Relaxed structures from a DFT study of rock-salt MgO with 1 Be for Mg in 16 formula units; (001) film at -1% biaxial strain

They can include metastable forms, forms that only their symmetry keeps from distorting, and reference structures, such as a clean host or a free molecule. Many lattices were held, and may come from another functional. Learned potentials proposed many of the starting structures, and made any amorphous part.

A crystal, started in the rock salt structure (BeMg15O16), relaxed in PBEsol while clamped as a (001) film:
{"group": "Cm", "cell": {"a": 8.448, "b": 11.731, "c": 7.23, "beta": 125.49}, "sites": [["Be", "2a", 0.318, 0.5, 0.0643], ["Mg", "2a", 0.0013, 0, 0.5047], ["Mg", "2a", 0.0038, 0.5, 0.5083], ["Mg", "2a", 0.2487, 0, 0.9983], ["Mg", "4b", 0.1204, 0.3778, 0.2429], ["Mg", "4b", 0.1291, 0.127, 0.2514], ["Mg", "4b", 0.246, 0.2525, 0.9927], ["Mg", "4b", 0.3678, 0.3746, 0.7478], ["Mg", "4b", 0.3819, 0.1225, 0.7535], ["Mg", "4b", 0.4988, 0.2505, 0.498], ["O", "2a", 0.2486, 0.5, 0.4984], ["O", "2a", 0.2491, 0, 0.4986], ["O", "2a", 0.484, 0.5, 0.0042], ["O", "2a", 0.4904, 0, 0.9988], ["O", "4b", 0.1193, 0.1244, 0.7465], ["O", "4b", 0.1222, 0.3726, 0.7443], ["O", "4b", 0.2467, 0.2507, 0.4944], ["O", "4b", 0.3694, 0.3853, 0.2331], ["O", "4b", 0.3705, 0.1266, 0.246], ["O", "4b", 0.499, 0.2498, 0.9985]]}

A crystal, started in the rock salt structure (BeMg15O16), relaxed in r2SCAN+rVV10 while clamped as a (001) film:
{"group": "Cm", "cell": {"a": 8.401, "b": 11.668, "c": 7.19, "beta": 125.47}, "sites": [["Be", "2a", 0.3209, 0.5, 0.0675], ["Mg", "2a", 0.0015, 0, 0.5054], ["Mg", "2a", 0.0037, 0.5, 0.5082], ["Mg", "2a", 0.2484, 0, 0.9983], ["Mg", "4b", 0.12, 0.3778, 0.2427], ["Mg", "4b", 0.1295, 0.1272, 0.2516], ["Mg", "4b", 0.2457, 0.2524, 0.9923], ["Mg", "4b", 0.3675, 0.3745, 0.7475], ["Mg", "4b", 0.3817, 0.1225, 0.7533], ["Mg", "4b", 0.4986, 0.2507, 0.4977], ["O", "2a", 0.2485, 0.5, 0.4984], ["O", "2a", 0.2489, 0, 0.4984], ["O", "2a", 0.4847, 0.5, 0.0045], ["O", "2a", 0.4899, 0, 0.9987], ["O", "4b", 0.1192, 0.1244, 0.7465], ["O", "4b", 0.1217, 0.3722, 0.7433], ["O", "4b", 0.2466, 0.2507, 0.4942], ["O", "4b", 0.3698, 0.3851, 0.2338], ["O", "4b", 0.3704, 0.1266, 0.2458], ["O", "4b", 0.4989, 0.2498, 0.9984]]}

A crystal, started in the rock salt structure (BeMg15O16), relaxed in LDA while clamped as a (001) film:
{"group": "Cm", "cell": {"a": 8.344, "b": 11.592, "c": 7.143, "beta": 125.51}, "sites": [["Be", "2a", 0.3129, 0.5, 0.0587], ["Mg", "2a", 0.0009, 0, 0.5036], ["Mg", "2a", 0.0036, 0.5, 0.5078], ["Mg", "2a", 0.2485, 0, 0.9984], ["Mg", "4b", 0.1209, 0.3776, 0.2433], ["Mg", "4b", 0.1283, 0.1267, 0.2511], ["Mg", "4b", 0.2463, 0.2524, 0.9934], ["Mg", "4b", 0.3684, 0.3747, 0.748], ["Mg", "4b", 0.3814, 0.1226, 0.7533], ["Mg", "4b", 0.4988, 0.2505, 0.498], ["O", "2a", 0.2489, 0, 0.4984], ["O", "2a", 0.2489, 0.5, 0.4985], ["O", "2a", 0.4844, 0.5, 0.0036], ["O", "2a", 0.4915, 0, 0.999], ["O", "4b", 0.1198, 0.1245, 0.7467], ["O", "4b", 0.1231, 0.3733, 0.7458], ["O", "4b", 0.247, 0.2506, 0.4949], ["O", "4b", 0.3691, 0.385, 0.2332], ["O", "4b", 0.3709, 0.1265, 0.2465], ["O", "4b", 0.4991, 0.2499, 0.9987]]}
